Relaxed structures from a DFT study of these cases:
- Pt in place of one Si atom in the top plane of the Si-terminated TaSi2(10-12) surface
- Pt in place of one Si atom 0.4 Å below the Si-terminated TaSi2(10-12) surface
- Pt in place of one Si atom 1.9 Å below the Si-terminated TaSi2(10-12) surface
- Pt in place of one Si atom 4.2 Å below the Si-terminated TaSi2(10-12) surface

They can include metastable forms, forms that only their symmetry keeps from distorting, and reference structures, such as a clean host or a free molecule. Many lattices were held, and may come from another functional. Learned potentials proposed many of the starting structures, and made any amorphous part.

A slab (1 Pt, 51 Si and 24 Ta atoms), relaxed in rev-vdW-DF2 with the first 24 atoms held:
76
Lattice="9.6002 0 0 0 10.607 0 0 0 23.9" pbc="T T F"
Si 1.147 6.573 5.538
Si 5.947 6.573 5.538
Si 3.547 10.157 5.5
Si 8.347 10.157 5.5
Si 2.4 2.47 5.988
Si 7.2 2.47 5.988
Si 3.654 5.536 6.361
Si 8.454 5.536 6.361
Ta 1.2 9.047 6.38
Ta 6 9.047 6.38
Ta 0 1.433 6.81
Ta 4.8 1.433 6.81
Ta 1.2 4.425 7.24
Ta 6 4.425 7.24
Si 3.654 7.937 7.259
Si 8.454 7.937 7.259
Si 2.4 0.395 7.632
Si 7.2 0.395 7.632
Si 3.547 3.315 8.12
Si 8.347 3.315 8.12
Si 1.147 6.899 8.082
Si 5.947 6.899 8.082
Si 0 9.819 8.569
Si 4.8 9.819 8.569
Si 1.255 2.262 8.928
Si 6.055 2.263 8.929
Ta 3.589 5.785 8.981
Ta 8.391 5.784 8.973
Ta 2.389 8.77 9.41
Ta 7.189 8.769 9.415
Ta 3.596 1.162 9.826
Ta 8.396 1.162 9.828
Si 1.238 4.665 9.826
Si 6.046 4.669 9.824
Si 4.789 7.748 10.216
Si 9.592 7.75 10.215
Si 1.134 0.053 10.721
Si 5.935 0.052 10.722
Si 3.557 3.649 10.694
Si 8.353 3.649 10.693
Si 7.191 6.571 11.147
Si 2.382 6.571 11.163
Ta 1.207 2.536 11.55
Ta 6 2.538 11.551
Si 3.645 9.635 11.554
Si 8.451 9.638 11.559
Ta 0.007 5.552 11.992
Ta 4.809 5.573 11.963
Si 3.658 1.442 12.428
Si 8.457 1.44 12.425
Ta 1.184 8.525 12.404
Ta 5.978 8.512 12.41
Si 2.403 4.522 12.775
Si 7.173 4.517 12.784
Si 3.521 7.397 13.312
Si 8.331 7.419 13.277
Si 1.16 0.358 13.363
Si 5.956 0.353 13.355
Si 9.572 3.278 13.739
Si 4.802 3.287 13.792
Ta 3.562 9.871 14.129
Ta 8.354 9.878 14.142
Si 1.185 6.385 14.285
Si 6.001 6.441 14.309
Ta 2.376 2.316 14.51
Ta 7.182 2.313 14.479
Ta 3.558 5.22 14.936
Ta 8.42 5.247 14.898
Si 1.207 8.88 15.031
Si 5.996 8.909 15.062
Si 0.046 1.299 15.377
Si 4.822 1.291 15.35
Si 5.988 4.367 15.699
Si 3.971 7.664 15.729
Si 8.648 7.689 15.679
Pt 1.244 4.274 15.92

A slab (1 Pt, 51 Si and 24 Ta atoms), relaxed in rev-vdW-DF2 with the first 24 atoms held:
76
Lattice="9.6002 0 0 0 10.607 0 0 0 23.9" pbc="T T F"
Si 1.147 6.573 5.538
Si 5.947 6.573 5.538
Si 3.547 10.157 5.5
Si 8.347 10.157 5.5
Si 2.4 2.47 5.988
Si 7.2 2.47 5.988
Si 3.654 5.536 6.361
Si 8.454 5.536 6.361
Ta 1.2 9.047 6.38
Ta 6 9.047 6.38
Ta 0 1.433 6.81
Ta 4.8 1.433 6.81
Ta 1.2 4.425 7.24
Ta 6 4.425 7.24
Si 3.654 7.937 7.259
Si 8.454 7.937 7.259
Si 2.4 0.395 7.632
Si 7.2 0.395 7.632
Si 3.547 3.315 8.12
Si 8.347 3.315 8.12
Si 1.147 6.899 8.082
Si 5.947 6.899 8.082
Si 0 9.819 8.569
Si 4.8 9.819 8.569
Si 1.258 2.265 8.917
Si 6.053 2.265 8.928
Ta 3.587 5.79 8.983
Ta 8.389 5.787 8.975
Ta 2.389 8.768 9.413
Ta 7.191 8.769 9.411
Ta 3.6 1.167 9.825
Ta 8.398 1.162 9.836
Si 1.244 4.666 9.827
Si 6.039 4.677 9.825
Si 4.794 7.749 10.214
Si 9.598 7.749 10.226
Si 1.135 0.048 10.711
Si 5.937 0.049 10.722
Si 3.552 3.653 10.697
Si 8.333 3.652 10.68
Si 2.372 6.58 11.16
Si 7.179 6.576 11.152
Ta 1.224 2.528 11.538
Ta 6.005 2.541 11.552
Si 3.649 9.639 11.551
Si 8.446 9.623 11.56
Ta 4.79 5.573 11.966
Ta 9.595 5.565 11.96
Si 3.674 1.433 12.42
Si 8.436 1.422 12.439
Ta 1.182 8.527 12.444
Ta 5.972 8.512 12.417
Si 2.385 4.514 12.818
Si 7.156 4.53 12.787
Si 1.173 0.389 13.295
Si 3.51 7.417 13.291
Si 8.328 7.41 13.3
Si 5.946 0.37 13.372
Si 9.512 3.393 13.526
Si 4.814 3.262 13.814
Ta 3.563 9.894 14.125
Ta 8.342 9.893 14.132
Si 1.197 6.35 14.291
Si 5.979 6.421 14.313
Ta 2.422 2.281 14.496
Ta 7.22 2.317 14.519
Ta 3.621 5.268 14.914
Ta 8.377 5.257 14.926
Si 6.013 8.917 15.068
Si 1.168 8.998 15.095
Si 4.842 1.301 15.38
Si 0.216 0.889 15.519
Si 5.954 4.357 15.736
Si 3.957 7.689 15.688
Si 8.746 7.678 15.707
Pt 0.295 3.224 15.826

A slab (1 Pt, 51 Si and 24 Ta atoms), relaxed in rev-vdW-DF2 with the first 24 atoms held:
76
Lattice="9.6002 0 0 0 10.607 0 0 0 23.9" pbc="T T F"
Si 1.147 6.573 5.538
Si 5.947 6.573 5.538
Si 3.547 10.157 5.5
Si 8.347 10.157 5.5
Si 2.4 2.47 5.988
Si 7.2 2.47 5.988
Si 3.654 5.536 6.361
Si 8.454 5.536 6.361
Ta 1.2 9.047 6.38
Ta 6 9.047 6.38
Ta 0 1.433 6.81
Ta 4.8 1.433 6.81
Ta 1.2 4.425 7.24
Ta 6 4.425 7.24
Si 3.654 7.937 7.259
Si 8.454 7.937 7.259
Si 2.4 0.395 7.632
Si 7.2 0.395 7.632
Si 3.547 3.315 8.12
Si 8.347 3.315 8.12
Si 1.147 6.899 8.082
Si 5.947 6.899 8.082
Si 0 9.819 8.569
Si 4.8 9.819 8.569
Si 1.255 2.264 8.924
Si 6.054 2.263 8.929
Ta 3.59 5.791 8.975
Ta 8.387 5.79 8.975
Ta 2.393 8.767 9.416
Ta 7.193 8.765 9.414
Ta 3.604 1.166 9.821
Ta 8.399 1.162 9.829
Si 1.252 4.673 9.818
Si 6.042 4.675 9.83
Si 4.797 7.747 10.225
Si 9.595 7.753 10.233
Si 5.941 0.049 10.728
Si 1.138 0.06 10.703
Si 8.336 3.642 10.681
Si 3.555 3.656 10.685
Si 2.388 6.58 11.154
Si 7.193 6.571 11.17
Ta 1.193 2.552 11.538
Ta 6.003 2.537 11.552
Si 3.652 9.645 11.553
Si 8.442 9.645 11.556
Ta 9.59 5.533 11.955
Ta 4.798 5.559 11.997
Si 3.671 1.452 12.42
Si 8.459 1.471 12.434
Ta 1.192 8.538 12.433
Ta 5.979 8.515 12.432
Si 2.408 4.449 12.827
Si 7.191 4.514 12.792
Si 1.134 0.415 13.249
Si 3.52 7.435 13.295
Si 8.353 7.416 13.293
Si 5.95 0.365 13.383
Si 0.028 3.308 13.805
Si 4.828 3.273 13.805
Si 1.309 6.265 14.033
Ta 3.556 9.915 14.133
Ta 8.347 9.904 14.13
Si 6.043 6.406 14.323
Ta 2.4 2.245 14.491
Ta 7.213 2.3 14.503
Ta 3.682 5.278 14.886
Ta 8.381 5.26 14.909
Si 5.943 8.865 15.068
Si 1.143 9.207 15.122
Si 0.15 1.187 15.396
Si 4.842 1.344 15.383
Si 3.584 7.736 15.72
Si 8.488 7.736 15.732
Si 5.993 4.325 15.753
Pt 1.186 7.039 16.187

A slab (1 Pt, 51 Si and 24 Ta atoms), relaxed in rev-vdW-DF2 with the first 24 atoms held:
76
Lattice="9.6002 0 0 0 10.607 0 0 0 23.9" pbc="T T F"
Si 1.147 6.573 5.538
Si 5.947 6.573 5.538
Si 3.547 10.157 5.5
Si 8.347 10.157 5.5
Si 2.4 2.47 5.988
Si 7.2 2.47 5.988
Si 3.654 5.536 6.361
Si 8.454 5.536 6.361
Ta 1.2 9.047 6.38
Ta 6 9.047 6.38
Ta 0 1.433 6.81
Ta 4.8 1.433 6.81
Ta 1.2 4.425 7.24
Ta 6 4.425 7.24
Si 3.654 7.937 7.259
Si 8.454 7.937 7.259
Si 2.4 0.395 7.632
Si 7.2 0.395 7.632
Si 3.547 3.315 8.12
Si 8.347 3.315 8.12
Si 1.147 6.899 8.082
Si 5.947 6.899 8.082
Si 0 9.819 8.569
Si 4.8 9.819 8.569
Si 1.249 2.262 8.935
Si 6.054 2.266 8.927
Ta 3.588 5.788 8.977
Ta 8.387 5.788 8.977
Ta 2.39 8.766 9.411
Ta 7.188 8.77 9.408
Ta 3.595 1.163 9.822
Ta 8.398 1.166 9.832
Si 1.244 4.668 9.829
Si 6.043 4.673 9.827
Si 9.592 7.745 10.218
Si 4.791 7.751 10.217
Si 1.142 0.049 10.723
Si 5.927 0.054 10.716
Si 3.549 3.653 10.693
Si 8.349 3.659 10.696
Si 2.381 6.577 11.148
Si 7.18 6.572 11.153
Ta 6.001 2.542 11.546
Si 8.444 9.627 11.548
Ta 1.209 2.536 11.577
Si 3.645 9.64 11.552
Ta 0.011 5.571 11.974
Ta 4.807 5.568 11.974
Si 3.671 1.44 12.418
Si 8.435 1.438 12.41
Ta 1.173 8.528 12.413
Ta 5.986 8.528 12.405
Si 2.382 4.531 12.787
Si 7.183 4.515 12.79
Si 5.943 0.371 13.337
Si 3.527 7.426 13.277
Si 8.333 7.409 13.278
Si 1.159 0.356 13.375
Si 0.007 3.271 13.808
Si 4.806 3.279 13.801
Ta 3.542 9.895 14.133
Ta 8.345 9.891 14.121
Si 1.19 6.413 14.319
Si 5.982 6.421 14.293
Ta 2.416 2.326 14.46
Ta 7.213 2.292 14.507
Ta 8.403 5.237 14.926
Ta 3.604 5.255 14.911
Si 6.017 8.916 15.054
Si 1.197 8.951 15.078
Si 4.849 1.298 15.353
Pt 9.561 1.232 15.482
Si 1.18 4.306 15.732
Si 5.971 4.347 15.709
Si 3.922 7.688 15.682
Si 8.712 7.694 15.673

A slab (1 Pt, 51 Si and 24 Ta atoms), relaxed in rev-vdW-DF2 with the first 24 atoms held:
76
Lattice="9.6002 0 0 0 10.607 0 0 0 23.9" pbc="T T F"
Si 1.147 6.573 5.538
Si 5.947 6.573 5.538
Si 3.547 10.157 5.5
Si 8.347 10.157 5.5
Si 2.4 2.47 5.988
Si 7.2 2.47 5.988
Si 3.654 5.536 6.361
Si 8.454 5.536 6.361
Ta 1.2 9.047 6.38
Ta 6 9.047 6.38
Ta 0 1.433 6.81
Ta 4.8 1.433 6.81
Ta 1.2 4.425 7.24
Ta 6 4.425 7.24
Si 3.654 7.937 7.259
Si 8.454 7.937 7.259
Si 2.4 0.395 7.632
Si 7.2 0.395 7.632
Si 3.547 3.315 8.12
Si 8.347 3.315 8.12
Si 1.147 6.899 8.082
Si 5.947 6.899 8.082
Si 0 9.819 8.569
Si 4.8 9.819 8.569
Si 1.25 2.261 8.916
Si 6.05 2.266 8.934
Ta 3.591 5.786 8.983
Ta 8.383 5.789 8.974
Ta 2.388 8.766 9.411
Ta 7.185 8.772 9.405
Ta 3.595 1.163 9.826
Ta 8.404 1.167 9.832
Si 1.237 4.666 9.835
Si 6.044 4.675 9.83
Si 9.586 7.746 10.217
Si 4.79 7.751 10.216
Si 1.131 0.041 10.716
Si 5.94 0.06 10.718
Si 3.54 3.655 10.708
Si 8.362 3.659 10.689
Si 2.386 6.56 11.166
Si 7.183 6.58 11.162
Ta 1.228 2.499 11.498
Si 3.651 9.648 11.547
Ta 5.991 2.554 11.555
Si 8.445 9.651 11.551
Ta 4.811 5.57 11.978
Ta 9.598 5.587 11.99
Si 3.663 1.449 12.433
Si 8.463 1.463 12.423
Ta 1.179 8.515 12.406
Ta 5.972 8.522 12.408
Si 2.331 4.507 12.828
Si 7.228 4.502 12.817
Si 1.206 0.352 13.323
Si 5.969 0.37 13.348
Si 3.526 7.416 13.286
Si 8.316 7.427 13.313
Pt 0.063 3.341 13.84
Si 4.805 3.288 13.81
Ta 3.582 9.888 14.126
Ta 8.362 9.909 14.116
Si 1.171 6.466 14.334
Si 5.973 6.454 14.326
Ta 2.446 2.302 14.538
Ta 7.202 2.339 14.482
Ta 3.592 5.254 14.935
Ta 8.355 5.354 15.019
Si 1.213 8.904 15.046
Si 6.001 8.921 15.052
Si 0.126 1.236 15.307
Si 4.861 1.297 15.35
Si 5.968 4.384 15.724
Si 3.914 7.687 15.696
Si 8.645 7.787 15.734
Si 1.135 4.494 15.807

A slab (1 Pt, 51 Si and 24 Ta atoms), relaxed in rev-vdW-DF2 with the first 24 atoms held:
76
Lattice="9.6002 0 0 0 10.607 0 0 0 23.9" pbc="T T F"
Si 1.147 6.573 5.538
Si 5.947 6.573 5.538
Si 3.547 10.157 5.5
Si 8.347 10.157 5.5
Si 2.4 2.47 5.988
Si 7.2 2.47 5.988
Si 3.654 5.536 6.361
Si 8.454 5.536 6.361
Ta 1.2 9.047 6.38
Ta 6 9.047 6.38
Ta 0 1.433 6.81
Ta 4.8 1.433 6.81
Ta 1.2 4.425 7.24
Ta 6 4.425 7.24
Si 3.654 7.937 7.259
Si 8.454 7.937 7.259
Si 2.4 0.395 7.632
Si 7.2 0.395 7.632
Si 3.547 3.315 8.12
Si 8.347 3.315 8.12
Si 1.147 6.899 8.082
Si 5.947 6.899 8.082
Si 0 9.819 8.569
Si 4.8 9.819 8.569
Si 1.261 2.263 8.934
Si 6.045 2.264 8.935
Ta 3.584 5.787 8.973
Ta 8.393 5.793 8.981
Ta 2.384 8.783 9.414
Ta 7.168 8.755 9.356
Ta 3.602 1.166 9.824
Ta 8.394 1.181 9.808
Si 1.233 4.677 9.826
Si 6.049 4.673 9.829
Si 4.787 7.749 10.216
Si 9.566 7.79 10.244
Si 1.067 0.04 10.74
Si 3.548 3.654 10.689
Si 8.347 3.65 10.692
Si 6.01 0.035 10.764
Si 7.169 6.593 11.145
Si 2.381 6.564 11.152
Ta 5.994 2.546 11.547
Si 3.649 9.651 11.544
Ta 1.211 2.537 11.553
Pt 8.428 9.639 11.684
Ta 4.794 5.554 11.983
Ta 9.596 5.555 11.987
Si 3.656 1.439 12.425
Si 8.435 1.42 12.438
Ta 1.25 8.502 12.433
Ta 5.91 8.49 12.446
Si 2.38 4.516 12.787
Si 7.18 4.515 12.787
Si 8.325 7.494 13.204
Si 3.512 7.384 13.311
Si 5.983 0.343 13.373
Si 1.174 0.363 13.36
Si 4.802 3.283 13.794
Si 9.594 3.279 13.777
Ta 3.548 9.86 14.115
Si 1.177 6.432 14.31
Si 5.987 6.433 14.321
Ta 8.348 9.924 14.366
Ta 2.403 2.33 14.49
Ta 7.189 2.329 14.499
Ta 3.594 5.247 14.93
Ta 8.395 5.239 14.916
Si 1.189 8.885 15.065
Si 5.96 8.899 15.095
Si 0.076 1.315 15.345
Si 4.845 1.274 15.324
Si 8.572 7.662 15.639
Si 1.171 4.346 15.701
Si 5.96 4.351 15.71
Si 3.88 7.687 15.716
